Relaxed structures: amorphous SiO2/HfO2 with an oxide layer of 75% Lu and 25% Ce

Each slab has the added oxide between SiO2 below and HfO2 above. Learned potentials melted, quenched and relaxed it. DFT then relaxed only its middle, for up to 12 steps.

A slab (Ce2Hf24Lu6O109Si24), relaxed in r2SCAN:
165
Lattice="10.5 0 0 0 10.5 0 0 0 29" pbc="T T F"
O 5.545 3.432 5.221
O 0.218 3.483 5.216
O 7.656 1.917 5.29
O 2.867 2.865 5.255
O 0.972 0.906 5.353
O 0.403 8.743 5.41
O 8.999 10.304 5.41
O 10.279 6.094 5.527
O 8.203 4.44 5.626
Si 1.363 2.436 5.743
Si 7.058 3.302 5.838
O 2.228 7.192 5.939
Si 0.024 10.211 5.931
Si 9.795 4.607 5.977
Si 4.264 2.882 6.101
Si 7.805 0.562 6.155
Si 0.621 7.326 6.15
O 6.435 10.212 6.151
O 4.045 9.175 6.4
O 4.459 1.349 6.629
Si 3.308 7.849 6.948
Si 5.028 10.358 6.933
O 4.31 6.599 7.238
O 1.403 2.57 7.365
O 6.815 3.069 7.409
O 4.238 3.925 7.358
O 10.083 4.404 7.588
O 0.079 10.281 7.569
O 8.265 0.832 7.7
O 0.199 7.421 7.735
O 2.075 5.135 7.77
Si 3.682 5.298 7.992
Si 1.043 3.939 8.165
O 2.537 8.238 8.337
O 5.268 10.115 8.512
Si 9.358 0.05 8.621
O 7.488 5.342 8.674
Si 7.173 3.778 8.823
Si 1.151 7.807 9.029
O 8.614 9.351 9.38
O 8.567 3.291 9.602
O 3.875 5.522 9.568
O 9.998 1.095 9.658
O 0.662 3.56 9.708
O 5.921 3.469 9.777
Ce 9.123 5.853 9.985
O 1.058 6.529 10.025
O 0.959 9.065 10.048
Si 5.026 10.211 10.106
Si 9.91 2.572 10.244
O 3.556 9.643 10.469
O 5.022 1.212 10.667
O 7.866 7.311 10.703
Si 7.809 8.919 10.77
O 6.242 9.374 10.75
Si 5.668 2.606 11.116
Lu 2.979 6.301 11.226
Si 2.099 9.461 11.169
O 1.498 0.334 11.817
O 9.91 2.532 11.834
O 7.077 2.49 11.864
O 9.176 5.091 11.869
O 4.631 3.353 12.127
O 8.547 9.459 12.066
O 2.399 8.204 12.197
O 4.185 5.843 12.873
Ce 8.432 3.481 13.087
Si 4.984 4.469 13.255
Si 1.407 0.474 13.436
O 6.568 4.857 13.449
O 3.004 0.384 13.799
O 7.907 1.249 14.013
O 0.771 9.57 13.956
Lu 9.116 9.881 13.956
O 0.645 1.608 14.291
Lu 2.627 8.332 14.611
O 4.795 8.504 14.726
O 4.555 4.177 14.785
Lu 5.459 6.371 15.188
O 9.205 8.193 15.199
Si 3.497 0.831 15.27
O 5.088 0.843 15.339
Si 7.75 1.646 15.55
O 3.281 6.531 15.644
O 9.11 2.605 15.765
O 2.805 2.154 15.856
O 6.715 2.662 16.227
O 1.113 7.737 16.245
Hf 5.608 9.497 16.193
O 3.007 10.041 16.198
O 7.547 0.165 16.304
Hf 0.649 2.182 16.337
O 6.746 7.873 16.261
Si 10.235 8.604 16.348
O 1.04 4.151 16.541
O 10.237 10.242 16.561
Lu 4.7 3.234 16.657
O 6.66 5.383 16.749
Hf 2.026 5.82 17.019
Hf 7.648 6.805 17.735
O 3.7 4.956 17.84
O 9.509 8.266 17.849
Lu 8.006 3.417 17.859
O 4.571 8.918 17.856
O 4.457 1.435 17.988
O 9.661 1.864 17.994
O 1.596 1.31 18.144
O 9.033 5.284 18.072
Hf 8.549 10.414 18.177
Hf 3.07 10.415 18.271
O 7.163 8.988 18.75
O 6.071 3.629 18.764
O 1.13 6.513 18.774
O 7.282 1.27 18.957
O 6.343 6.555 19.223
O 1.9 9.237 19.295
O 1.236 3.651 19.534
Hf 4.816 5.094 19.517
Hf 5.473 1.803 19.628
Hf 0.321 1.955 19.636
Hf 10.363 5.101 19.614
Hf 0.218 8.35 19.61
Hf 5.414 8.418 19.628
O 9.721 10.254 19.885
O 4.386 10.361 20.05
O 9.241 3.351 20.097
O 4.055 6.921 20.134
O 4.118 3.306 20.216
O 9.419 6.867 20.209
O 0.091 1.599 21.758
O 5.34 1.599 21.756
O 0.093 5.1 21.759
O 5.343 5.101 21.758
O 0.092 8.599 21.758
O 5.343 8.599 21.759
O 2.813 1.597 21.953
O 8.064 1.597 21.952
O 2.813 5.096 21.953
O 8.065 5.096 21.954
O 2.814 8.595 21.954
O 8.064 8.596 21.953
Hf 3.928 3.346 22.241
Hf 9.179 3.346 22.242
Hf 3.929 6.846 22.243
Hf 9.178 6.847 22.242
Hf 3.927 10.346 22.241
Hf 9.178 10.346 22.24
Hf 1.342 1.595 23.342
Hf 6.591 1.595 23.342
Hf 1.342 5.095 23.344
Hf 6.593 5.095 23.343
Hf 1.342 8.593 23.343
Hf 6.592 8.594 23.342
O 0.046 3.349 23.716
O 5.296 3.349 23.713
O 5.295 6.849 23.717
O 0.045 6.85 23.718
O 0.046 10.348 23.715
O 5.295 10.35 23.714
O 2.488 3.345 23.767
O 7.738 3.345 23.766
O 2.487 6.842 23.766
O 7.737 6.844 23.765
O 2.487 10.345 23.764
O 7.737 10.344 23.764

A slab (Ce2Hf24Lu6O109Si24), relaxed in r2SCAN:
165
Lattice="10.5 0 0 0 10.5 0 0 0 29" pbc="T T F"
O 1.528 5.65 5.211
O 10.086 7.745 5.311
O 2.357 2.89 5.412
O 7.409 8.107 5.399
O 4.692 8.739 5.352
O 2.846 0.21 5.46
O 0.362 1.265 5.486
O 3.949 4.829 5.836
O 2.122 8.178 5.831
Si 0.961 7.053 5.893
O 8.904 10.155 5.88
Si 1.901 1.433 5.974
Si 2.369 4.428 5.966
Si 8.849 8.543 6.032
O 8.444 2.309 6.112
O 6.804 4.389 6.125
Si 3.306 9.261 6.058
Si 5.981 8.136 6.162
Si 9.491 1.085 6.332
Si 5.364 5.053 6.606
O 5.612 6.641 6.646
Si 8.04 3.655 6.935
O 9.398 4.539 7.187
O 1.598 4.3 7.422
O 0.579 6.617 7.41
O 6.166 9.104 7.47
O 1.927 1.31 7.607
O 8.875 8.168 7.606
O 3.611 9.394 7.658
O 9.86 1.13 7.919
Si 0.256 5.11 7.925
O 5.057 4.369 8.037
O 7.438 3.297 8.412
Si 4.966 9.235 8.549
Si 0.757 1.27 8.724
Si 8.702 8.599 9.115
Si 6.13 3.929 9.153
O 8.194 10.103 9.357
O 10.485 5.286 9.489
O 4.713 7.972 9.583
O 5.578 10.347 9.616
O 1.008 0.038 9.74
O 0.579 2.564 9.662
O 7.536 7.657 9.682
O 6.694 5.244 9.873
O 10.089 8.336 9.867
O 5.358 3.037 10.262
Si 7.022 0.012 10.398
Si 7.349 6.433 10.68
Si 0.653 9.265 10.657
O 7.304 1.553 10.787
O 2.017 8.405 10.787
Si 10.202 5.431 11.069
Si 4.718 7.734 11.189
Si 0.375 2.576 11.283
O 8.754 6.102 11.374
Si 6.219 2.482 11.538
O 3.594 6.624 11.641
O 10.202 3.974 11.711
O 6.142 6.958 11.698
O 1.896 2.453 11.834
O 0.892 6.233 11.802
O 7.368 9.764 11.832
O 9.896 1.472 11.877
Si 2.113 7.261 11.943
O 4.676 9 12.169
O 0.086 9.466 12.159
O 6.855 3.727 12.322
O 5.472 1.53 12.645
Hf 9.027 0.051 12.931
O 3.767 3.841 13.127
Si 2.57 2.796 13.255
O 2.032 7.975 13.383
Ce 5.599 4.933 13.566
Lu 6.539 8.432 13.676
Lu 3.503 9.525 13.945
O 2.857 1.329 14.008
O 7.27 6.411 14.019
O 8.682 8.809 13.985
O 7.648 1.137 14.168
Si 6.011 1.428 14.203
O 1.387 3.395 14.243
O 4.589 7.756 14.553
Lu 0.233 8.405 14.617
O 10.227 0.406 14.742
O 5.432 10.492 14.814
O 10.115 6.213 14.89
O 5.768 2.818 14.973
O 5.462 5.304 15.579
Ce 1.424 1.508 15.729
Hf 0.842 4.845 15.662
Hf 8.203 6.774 15.741
O 2.07 9.518 15.682
O 2.395 6.063 15.842
Lu 8.667 1.277 16.071
O 6.779 8.163 16.086
O 9.909 3.047 16.216
Hf 4.209 6.72 16.258
O 9.606 8.178 16.46
O 2.134 3.307 16.732
O 7.884 5.131 16.883
Lu 5.893 9.915 17.029
O 6.769 1.574 17.111
Lu 5.993 3.726 17.091
O 3.811 0.473 17.509
O 4.208 8.368 17.451
O 0.698 0.194 17.648
O 0.359 5.229 17.638
Hf 2.505 9.383 17.69
O 8.12 10.231 17.684
O 4.41 5.351 17.799
Hf 9.117 4.068 18.118
Hf 9.72 9.029 18.24
Hf 2.953 4.148 18.38
O 1.198 8.072 18.463
O 4.593 2.965 18.617
O 9.603 2.166 18.666
O 7.364 3.268 18.843
Hf 7.674 1.261 19.154
O 9.287 7.522 19.298
Hf 0.675 1.22 19.447
Hf 4.014 1.243 19.355
O 2.224 2.458 19.413
Hf 0.448 6.376 19.39
O 5.866 0.289 19.535
O 2.383 10.36 19.712
O 9.548 4.917 19.838
O 2.173 5.26 19.806
O 9.447 10.451 19.852
O 0.605 1.124 21.476
O 4.106 1.123 21.478
O 7.608 1.125 21.477
O 0.608 6.372 21.475
O 4.106 6.373 21.473
O 7.606 6.375 21.475
O 0.61 3.846 21.672
O 4.108 3.846 21.672
O 7.608 3.848 21.671
O 0.613 9.098 21.673
O 4.109 9.096 21.673
O 7.608 9.098 21.672
Hf 2.359 4.961 21.96
Hf 5.859 4.962 21.959
Hf 9.359 4.961 21.958
Hf 2.361 10.211 21.963
Hf 5.859 10.212 21.962
Hf 9.36 10.211 21.96
Hf 0.609 2.375 23.061
Hf 4.109 2.376 23.062
Hf 7.609 2.376 23.061
Hf 0.61 7.625 23.06
Hf 4.108 7.623 23.06
Hf 7.607 7.625 23.059
O 2.357 1.083 23.432
O 5.858 1.083 23.432
O 9.359 1.079 23.433
O 2.361 6.332 23.429
O 5.857 6.332 23.43
O 9.357 6.329 23.43
O 2.359 3.524 23.489
O 5.859 3.523 23.487
O 9.359 3.521 23.483
O 2.359 8.773 23.491
O 5.858 8.773 23.488
O 9.359 8.769 23.483

A slab (Ce2Hf24Lu6O109Si24), relaxed in r2SCAN:
165
Lattice="10.5 0 0 0 10.5 0 0 0 29" pbc="T T F"
O 2.196 9.582 5.126
O 3.457 1.497 5.265
O 4.907 9.695 5.284
O 2.229 6.995 5.411
O 3.56 4.339 5.508
O 10.252 8.343 5.641
Si 3.481 10.419 5.696
Si 1.383 8.343 5.844
O 7.583 8.795 5.896
Si 3.714 2.834 6.195
Si 2.72 5.62 6.174
O 10.402 2.577 6.405
Si 6.082 9.27 6.361
O 9.355 0.16 6.481
O 1.267 4.969 6.495
Si 9.071 9.065 6.552
O 5.261 2.635 6.715
O 6.335 0.138 7.176
Si 0.986 3.529 7.169
O 5.471 8.047 7.224
Si 9.438 1.567 7.261
O 2.467 2.821 7.292
O 3.37 10.364 7.336
O 7.912 2.169 7.414
O 3.667 6.087 7.421
Si 6.341 1.71 7.531
O 1.453 8.596 7.45
O 9.073 8.654 8.14
Si 4.519 7.212 8.233
Si 2.511 9.425 8.354
O 0.241 3.894 8.543
O 10.253 1.353 8.655
O 9.43 6.233 8.881
O 3.45 8.221 8.944
O 6.264 1.955 9.139
O 5.383 6.54 9.424
Si 9.62 7.754 9.36
O 1.804 10.407 9.438
Si 9.751 4.758 9.491
O 8.395 3.867 9.735
O 0.62 7.887 9.839
Si 0.609 0.898 9.952
Si 7.007 3.043 10.124
O 5.821 4.117 10.242
O 3.258 5.286 10.237
Si 4.849 5.372 10.445
O 8.61 8.043 10.633
O 1.204 2.192 10.764
O 0.117 5.039 10.892
Lu 1.987 6.842 10.942
O 10.014 0.281 11.013
O 7.404 2.208 11.473
O 2.897 8.594 11.565
O 5.059 5.658 12.06
Si 8.865 8.101 12.201
Ce 1.049 3.646 12.309
Ce 8.725 0.936 12.547
O 10.463 8.409 12.54
O 3.739 0.39 12.836
O 4.178 3.234 12.937
O 8.6 6.665 12.941
Si 3.403 9.273 12.873
O 2.592 5.366 13.008
O 7.915 9.201 12.956
Si 4.157 4.892 13.172
O 9.971 2.373 13.366
O 4.734 8.507 13.442
Si 3.587 1.849 13.588
O 1.997 2.089 13.711
Si 0.515 8.79 14.036
O 2.19 8.798 14.044
O 0.05 5.092 14.101
Si 9.397 6.22 14.271
O 10.457 10.22 14.491
O 4.754 5.398 14.619
Lu 6.375 9.283 14.6
O 7.327 0.735 14.9
O 10.323 7.522 14.899
O 4.278 1.682 15.037
Lu 3.968 7.411 15.213
Lu 0.551 1.634 15.286
O 8.42 5.738 15.437
O 4.439 9.678 15.661
Si 7.504 1.872 16.017
O 6.024 7.619 15.951
Si 3.83 0.575 16.143
O 9.026 2.465 16.119
O 6.33 2.999 16.108
O 1.746 3.42 16.13
Lu 0.862 5.326 16.102
Lu 6.468 5.309 16.118
O 2.292 6.922 16.382
O 2.265 0.763 16.457
O 4.533 0.933 17.599
O 4.781 6.006 17.572
O 7.425 1.335 17.656
O 0.297 1.506 17.894
O 0.208 6.62 17.879
O 7.524 6.576 17.929
Hf 2.019 2.712 17.997
O 0.246 4.063 17.962
O 7.479 9.111 17.953
O 0.323 9.157 17.985
O 3.928 3.551 18.07
O 7.419 3.945 18.098
Hf 1.972 7.906 18.109
O 3.882 8.724 18.089
Hf 5.709 2.616 18.242
Hf 5.779 7.781 18.152
Hf 9.161 2.682 18.28
Hf 9.126 7.868 18.384
Hf 0.47 0.086 19.427
O 2.334 1.112 19.359
Hf 4.05 5.197 19.365
O 2.305 6.379 19.367
Hf 3.973 10.37 19.415
Hf 7.409 0.001 19.453
Hf 0.418 5.308 19.541
Hf 7.425 5.332 19.571
O 5.731 1.196 19.708
O 9.096 1.187 19.669
O 2.064 3.896 19.845
O 5.688 6.486 19.805
O 5.687 3.913 19.926
O 9.172 6.494 19.873
O 2.12 9.171 19.906
O 5.725 9.153 19.869
O 9.16 9.174 19.945
O 9.207 3.936 19.965
O 0.43 5.056 21.599
O 3.929 5.055 21.6
O 7.431 5.056 21.599
O 0.429 10.304 21.581
O 3.926 10.303 21.581
O 7.428 10.304 21.583
O 0.431 2.533 21.79
O 3.934 2.53 21.789
O 7.433 2.532 21.791
O 0.43 7.778 21.782
O 3.931 7.778 21.784
O 7.43 7.777 21.783
Hf 2.183 3.647 22.085
Hf 5.682 3.647 22.086
Hf 9.181 3.648 22.085
Hf 2.18 8.895 22.066
Hf 5.681 8.895 22.065
Hf 9.181 8.893 22.066
Hf 0.431 1.058 23.169
Hf 3.932 1.056 23.169
Hf 7.432 1.058 23.17
Hf 0.43 6.314 23.178
Hf 3.93 6.315 23.179
Hf 7.43 6.314 23.18
O 2.182 10.269 23.534
O 5.679 10.269 23.532
O 9.184 10.267 23.534
O 2.182 2.208 23.605
O 5.684 2.207 23.608
O 9.182 2.207 23.607
O 2.179 5.022 23.554
O 5.68 5.023 23.554
O 9.179 5.022 23.555
O 2.179 7.464 23.599
O 5.68 7.465 23.601
O 9.18 7.464 23.601

A slab (Ce2Hf24Lu6O109Si24), relaxed in r2SCAN:
165
Lattice="10.5 0 0 0 10.5 0 0 0 29" pbc="T T F"
O 2.8 1.732 5.073
O 3.78 4.45 5.167
O 2.109 9.531 5.306
O 5.702 6.305 5.421
O 2.849 6.98 5.498
Si 4.111 5.93 5.817
Si 3.501 2.99 5.856
O 8.087 7.658 5.892
Si 2.239 0.499 6.004
Si 1.842 8.138 6.147
O 0.204 7.961 6.204
O 4.866 2.257 6.346
O 8.111 5.045 6.294
Si 7.133 6.383 6.294
O 0.777 1.049 6.431
O 9.102 10.183 6.409
O 8.94 2.442 6.719
Si 9.228 8.556 6.661
Si 9.775 1.052 7.018
O 2.535 3.349 7.12
O 3.264 0.193 7.285
Si 8.142 3.76 7.319
O 4.159 5.885 7.441
O 6.579 3.515 7.597
O 2.259 8.384 7.716
Si 5.511 2.351 7.82
O 6.653 6.576 7.836
O 4.837 8.443 7.85
Si 3.508 9.333 8.179
Si 5.133 6.892 8.284
O 8.918 8.432 8.252
O 6.283 1.079 8.466
O 9.939 0.973 8.638
Si 2.794 3.078 8.689
O 8.663 4.085 8.83
O 4.367 2.756 8.889
O 1.804 1.985 9.335
O 2.569 4.517 9.437
O 4.607 6.443 9.765
Si 8.396 8.631 9.754
O 3.643 9.64 9.762
Si 0.351 1.49 9.899
Si 6.823 0.908 9.99
O 7.826 10.152 10.062
O 7.281 7.587 10.182
Si 8.681 3.459 10.339
Si 3.206 5.677 10.314
O 7.527 2.303 10.447
O 10.129 2.781 10.569
O 2.11 6.786 10.695
O 9.725 8.567 10.666
O 5.577 0.579 10.946
O 0.483 0.344 11.013
Si 4.427 9.914 11.212
O 8.418 4.611 11.461
Lu 6.039 6.625 11.568
O 3.895 5.11 11.669
O 5.31 8.62 11.753
Si 10.349 9.558 11.803
O 10.45 6.218 12.089
Si 1.308 7.069 12.097
O 3.445 10.465 12.318
O 1.072 8.63 12.39
Si 9.005 5.657 12.636
O 7.812 6.762 12.781
O 9.253 9.867 12.925
Lu 7.215 9.278 12.966
Si 3.643 5.539 13.256
O 2.383 6.623 13.287
O 5.05 6.254 13.546
O 6.089 0.203 13.916
O 3.202 4.229 14.013
Lu 3.966 0.908 14.134
O 9.346 4.997 14.053
O 6.967 8.448 14.889
O 2.515 2.031 15.16
O 6.456 4.241 15.278
Lu 6.274 6.383 15.425
O 1.01 9.554 15.418
Si 2.651 3.584 15.464
O 4.088 9.786 15.501
Ce 2.538 8.258 15.554
O 5.301 1.72 15.799
O 1.265 4.321 15.834
Hf 6.144 10.018 15.845
Hf 10.033 5.356 15.907
O 8.049 0.187 16.154
Si 5.547 3.297 16.153
O 0.591 6.988 16.156
O 4.282 6.951 16.157
Lu 9.61 9.169 16.153
O 8.293 6.518 16.272
O 4.027 3.9 16.363
O 6.142 3.053 17.694
O 6.299 8.181 17.731
O 9.939 0.082 17.916
O 6.014 0.242 17.906
O 9.791 2.76 17.878
O 2.547 8.108 17.864
Ce 7.982 1.53 17.951
O 2.431 2.831 18.044
O 9.81 5.413 17.997
O 6.111 5.662 17.967
O 9.612 8.043 18.038
O 2.511 0.272 18.059
Lu 4.242 1.592 18.166
O 2.612 5.638 18.186
Hf 4.336 6.809 18.213
Hf 7.858 6.861 18.3
Hf 0.926 1.583 18.447
Hf 0.925 6.842 18.41
Hf 6.111 4.236 19.508
Hf 2.667 9.467 19.544
Hf 6.13 9.45 19.5
O 7.856 3.071 19.625
Hf 9.648 4.107 19.575
Hf 2.643 4.159 19.57
O 4.417 8.296 19.594
Hf 9.642 9.415 19.608
O 4.434 3.1 19.682
O 0.917 8.294 19.815
O 7.847 8.297 19.797
O 7.94 0.307 19.881
O 0.839 3.005 19.939
O 7.922 5.579 19.938
O 4.386 0.287 19.993
O 0.833 5.564 20.027
O 4.443 5.594 19.983
O 0.859 0.319 20.06
O 2.641 4.425 21.667
O 6.141 4.423 21.669
O 9.641 4.426 21.671
O 2.642 9.673 21.668
O 6.141 9.674 21.669
O 9.64 9.675 21.667
O 2.641 1.7 21.864
O 6.142 1.701 21.866
O 9.641 1.702 21.865
O 2.641 6.951 21.866
O 6.143 6.95 21.865
O 9.642 6.953 21.862
Hf 0.89 0.589 22.15
Hf 4.391 0.588 22.152
Hf 7.89 0.59 22.152
Hf 0.891 5.839 22.153
Hf 4.391 5.839 22.153
Hf 7.892 5.838 22.153
Hf 2.641 3.174 23.251
Hf 6.141 3.176 23.253
Hf 9.642 3.175 23.253
Hf 2.642 8.425 23.253
Hf 6.143 8.423 23.252
Hf 9.642 8.424 23.251
O 0.894 4.469 23.625
O 4.387 4.469 23.626
O 7.888 4.471 23.627
O 0.889 9.719 23.623
O 4.391 9.719 23.626
O 7.89 9.719 23.625
O 0.89 2.028 23.676
O 4.391 2.028 23.677
O 7.892 2.03 23.678
O 0.89 7.278 23.677
O 4.392 7.278 23.677
O 7.894 7.278 23.678

A slab (Ce2Hf24Lu6O109Si24), relaxed in r2SCAN:
165
Lattice="10.5 0 0 0 10.5 0 0 0 30" pbc="T T F"
O 2.996 5.014 5.466
O 5.246 6.572 5.807
O 5.366 3.873 5.867
Si 4.455 5.193 6.169
O 0.257 4.085 6.43
O 7.318 8.254 6.401
Si 1.819 4.564 6.533
O 7.016 1.911 6.606
O 10.146 8.079 6.755
Si 5.887 7.631 6.891
O 3.101 0.407 6.987
Si 5.922 2.995 7.127
O 2.465 3.141 7.055
O 4.772 8.794 7.144
O 1.563 6.036 7.197
Si 8.675 8.676 7.239
O 8.685 10.321 7.288
Si 8.118 1.306 7.64
Si 0.922 7.451 7.636
O 2.119 8.527 7.573
Si 3.167 1.871 7.735
Si 3.418 9.474 7.72
O 9.255 2.443 7.751
O 4.248 5.209 7.827
O 4.739 2.2 7.883
Si 10.026 3.853 7.884
O 6.521 4.073 8.218
O 9.201 5.213 8.284
O 6.17 6.789 8.265
Si 5.619 5.339 8.737
O 8.483 7.932 8.665
O 0.644 3.569 9.038
O 7.323 1.287 9.054
O 0.328 7.123 9.129
O 2.486 1.594 9.19
Si 9.276 6.598 9.183
O 3.622 9.763 9.323
Si 2.797 0.363 10.162
O 5.389 5.474 10.332
Si 7.088 0.897 10.574
Si 0.997 3.747 10.661
O 8.85 6.353 10.704
O 1.893 5.088 10.755
O 6.611 9.905 10.829
O 1.442 10.249 10.814
O 1.866 7.723 11.152
O 3.876 0.699 11.3
O 7.699 4.125 11.316
O 8.481 1.328 11.427
O 6.224 2.021 11.417
O 10.154 4.113 11.476
O 1.633 2.515 11.563
Si 8.921 5.111 11.743
Si 5.23 6.165 11.812
Si 2.099 6.276 11.844
O 5.737 7.725 11.834
Si 1.445 9.062 11.927
Si 7.592 2.7 12.019
O 3.666 6.119 12.242
Si 6.411 9.123 12.261
Si 3.868 0.134 12.79
O 0.152 9.051 12.875
O 2.748 9.416 12.944
O 5.995 5.449 13.021
O 7.829 9.128 13.021
Si 1.798 2.218 13.215
O 8.872 5.689 13.23
O 1.256 6.299 13.216
O 5.329 10.037 13.18
Lu 9.15 0.356 13.473
O 8.091 2.683 13.517
O 0.661 1.163 13.735
O 3.204 1.326 13.667
O 1.874 3.589 13.957
Ce 9.306 7.45 14.366
Lu 2.489 5.396 14.753
Hf 5.815 5.954 14.964
O 4.076 6.988 14.972
O 7.417 7.396 15.144
Ce 1.713 9.758 15.233
O 7.948 0.847 15.288
O 9.867 9.563 15.281
O 4.433 4.479 15.416
Lu 7.928 3.014 15.578
O 7.288 4.922 16
O 1.711 7.712 16.102
O 3.799 9.638 16.078
O 5.762 2.426 16.15
Lu 5.665 0.383 16.4
O 9.874 2.431 16.546
O 1.527 4.926 16.589
O 9.566 6.708 16.633
O 3.028 2.663 16.709
Si 4.493 3.403 16.653
Hf 9.26 0.382 16.766
O 5.686 6.744 16.939
Hf 3.877 7.721 16.893
O 0.967 0.176 16.998
Hf 7.651 6.481 17.37
Hf 1.192 3.059 17.512
O 7.415 10.275 17.504
Hf 0.826 6.51 17.721
O 4.861 4.072 18.053
O 2.686 6.973 18.435
O 5.141 0.712 18.474
O 4.862 8.512 18.454
O 9.659 0.892 18.698
O 0.271 4.581 18.668
O 0.153 8.397 18.684
O 7.819 5.238 18.904
O 7.72 7.938 18.866
O 2.009 1.765 19.066
Hf 1.015 10.383 19.09
Hf 6.383 9.595 19.153
Lu 5.822 4.437 19.856
O 2.668 9.832 19.925
Hf 3.904 1.091 20.062
O 7.696 3.038 20.116
Hf 9.299 4.503 20.142
Lu 3.755 7.887 20.181
Hf 9.232 8.301 20.187
Hf 8.705 1.381 20.393
O 7.863 9.992 20.436
O 9.953 6.41 20.613
O 4.916 2.687 20.691
O 10.203 2.771 20.718
O 5.147 6.327 20.673
O 5.085 9.907 20.723
O 10.386 9.955 20.736
O 9.04 1.112 22.347
O 9.041 4.589 22.348
O 9.054 8.101 22.343
O 3.789 1.112 22.358
O 3.79 4.59 22.356
O 3.803 8.1 22.353
O 1.081 8.099 22.544
O 6.329 8.1 22.541
O 1.07 1.103 22.554
O 6.318 1.102 22.553
O 1.071 4.596 22.554
O 6.319 4.596 22.552
Hf 5.202 2.85 22.844
Hf 10.454 2.848 22.837
Hf 5.214 6.348 22.835
Hf 10.467 6.347 22.83
Hf 5.214 9.85 22.837
Hf 10.466 9.849 22.829
Hf 2.544 1.1 23.945
Hf 7.797 1.101 23.936
Hf 2.546 4.595 23.944
Hf 7.797 4.596 23.936
Hf 2.552 8.098 23.937
Hf 7.804 8.099 23.929
O 3.84 2.851 24.325
O 9.091 2.85 24.316
O 3.848 6.348 24.308
O 9.098 6.348 24.299
O 3.848 9.851 24.309
O 9.099 9.852 24.298
O 1.396 2.848 24.367
O 6.649 2.85 24.365
O 1.407 6.352 24.361
O 6.659 6.353 24.357
O 1.406 9.846 24.36
O 6.66 9.847 24.359
